Relaxed surfaces of Rh4Sb3Te5 (R3)

Miller indices refer to the conventional cell with roughly a = 9.2 Å, c = 11.3 Å. A slab's termination, or an adsorbate's site, needn't be the most stable one. Unless it was free, the lattice is the bulk crystal's, which may come from another functional.

A (10-11) slab with O added as an adsorbate (1 O, 8 Rh, 6 Sb and 10 Te atoms), relaxed in RPBE with the first 16 atoms held:
25
Lattice="6.5386 0 0 -0.0106 6.5386 0 0 0 25.8163" pbc="T T F"
Te 0.811 1.018 5.909
Te 2.295 4.332 5.97
Rh 3.182 0.094 6.9
Rh 6.532 3.375 6.915
Te 4.054 2.542 7.508
Sb 5.671 5.835 7.542
Sb 0.81 2.432 9.198
Te 2.415 5.727 9.206
Rh 6.516 0.022 10.02
Rh 3.245 3.258 10.028
Sb 4.108 0.843 10.858
Te 5.697 4.112 10.856
Te 0.816 0.832 12.468
Te 2.413 4.119 12.459
Rh 3.286 0.009 13.293
Rh 6.524 3.283 13.323
Sb 5.704 5.677 14.135
Te 4.107 2.394 14.175
Sb 0.708 2.58 15.792
Te 2.316 5.925 15.826
Rh 3.174 3.459 16.324
Rh 6.435 0.077 16.43
Te 5.53 4.271 17.369
O 5.205 0.853 17.846
Sb 3.326 1.353 17.802

A (10-11) slab with O added as an adsorbate (1 O, 8 Rh, 6 Sb and 10 Te atoms), relaxed in RPBE with the first 16 atoms held:
25
Lattice="6.5386 0 0 -0.0106 6.5386 0 0 0 25.8163" pbc="T T F"
Te 0.811 1.018 5.909
Te 2.295 4.332 5.97
Rh 3.182 0.094 6.9
Rh 6.532 3.375 6.915
Te 4.054 2.542 7.508
Sb 5.671 5.835 7.542
Sb 0.81 2.432 9.198
Te 2.415 5.727 9.206
Rh 6.516 0.022 10.02
Rh 3.245 3.258 10.028
Sb 4.108 0.843 10.858
Te 5.697 4.112 10.856
Te 0.816 0.832 12.468
Te 2.413 4.119 12.459
Rh 3.286 0.009 13.293
Rh 6.524 3.283 13.323
Te 4.146 2.394 14.114
Sb 5.671 5.677 14.121
Sb 0.929 2.387 15.72
Te 2.445 5.809 15.851
Rh 3.358 3.33 16.324
Rh 6.474 0.014 16.389
Sb 4.22 1.106 17.331
O 0.272 3.137 17.51
Te 5.365 4.509 17.614

A (10-11) slab with O added as an adsorbate (1 O, 8 Rh, 6 Sb and 10 Te atoms), relaxed in RPBE with the first 16 atoms held:
25
Lattice="6.5386 0 0 -0.0106 6.5386 0 0 0 25.8163" pbc="T T F"
Te 0.811 1.018 5.909
Te 2.295 4.332 5.97
Rh 3.182 0.094 6.9
Rh 6.532 3.375 6.915
Te 4.054 2.542 7.508
Sb 5.671 5.835 7.542
Sb 0.81 2.432 9.198
Te 2.415 5.727 9.206
Rh 6.516 0.022 10.02
Rh 3.245 3.258 10.028
Sb 4.108 0.843 10.858
Te 5.697 4.112 10.856
Te 0.816 0.832 12.468
Te 2.413 4.119 12.459
Rh 3.286 0.009 13.293
Rh 6.524 3.283 13.323
Te 4.108 2.421 14.09
Sb 5.695 5.688 14.132
Sb 0.809 2.544 15.801
Te 2.407 5.82 15.824
Rh 3.305 3.359 16.325
Rh 6.503 0.064 16.418
Sb 4.244 1.096 17.302
Te 5.63 4.296 17.391
O 3.728 1.117 19.083

A (10-11) slab (8 Rh, 6 Sb and 10 Te atoms), relaxed in RPBE with the first 16 atoms held:
24
Lattice="6.5386 0 0 -0.0106 6.5386 0 0 0 25.8163" pbc="T T F"
Te 0.811 1.018 5.909
Te 2.295 4.332 5.97
Rh 3.182 0.094 6.9
Rh 6.532 3.375 6.915
Te 4.054 2.542 7.508
Sb 5.671 5.835 7.542
Sb 0.81 2.432 9.198
Te 2.415 5.727 9.206
Rh 6.516 0.022 10.02
Rh 3.245 3.258 10.028
Sb 4.108 0.843 10.858
Te 5.697 4.112 10.856
Te 0.816 0.832 12.468
Te 2.413 4.119 12.459
Rh 3.286 0.009 13.293
Rh 6.524 3.283 13.323
Te 4.118 2.406 14.125
Sb 5.683 5.696 14.127
Sb 0.811 2.562 15.798
Te 2.452 5.852 15.868
Rh 3.311 3.374 16.338
Rh 6.491 0.106 16.389
Sb 4.254 1.128 17.3
Te 5.641 4.322 17.367
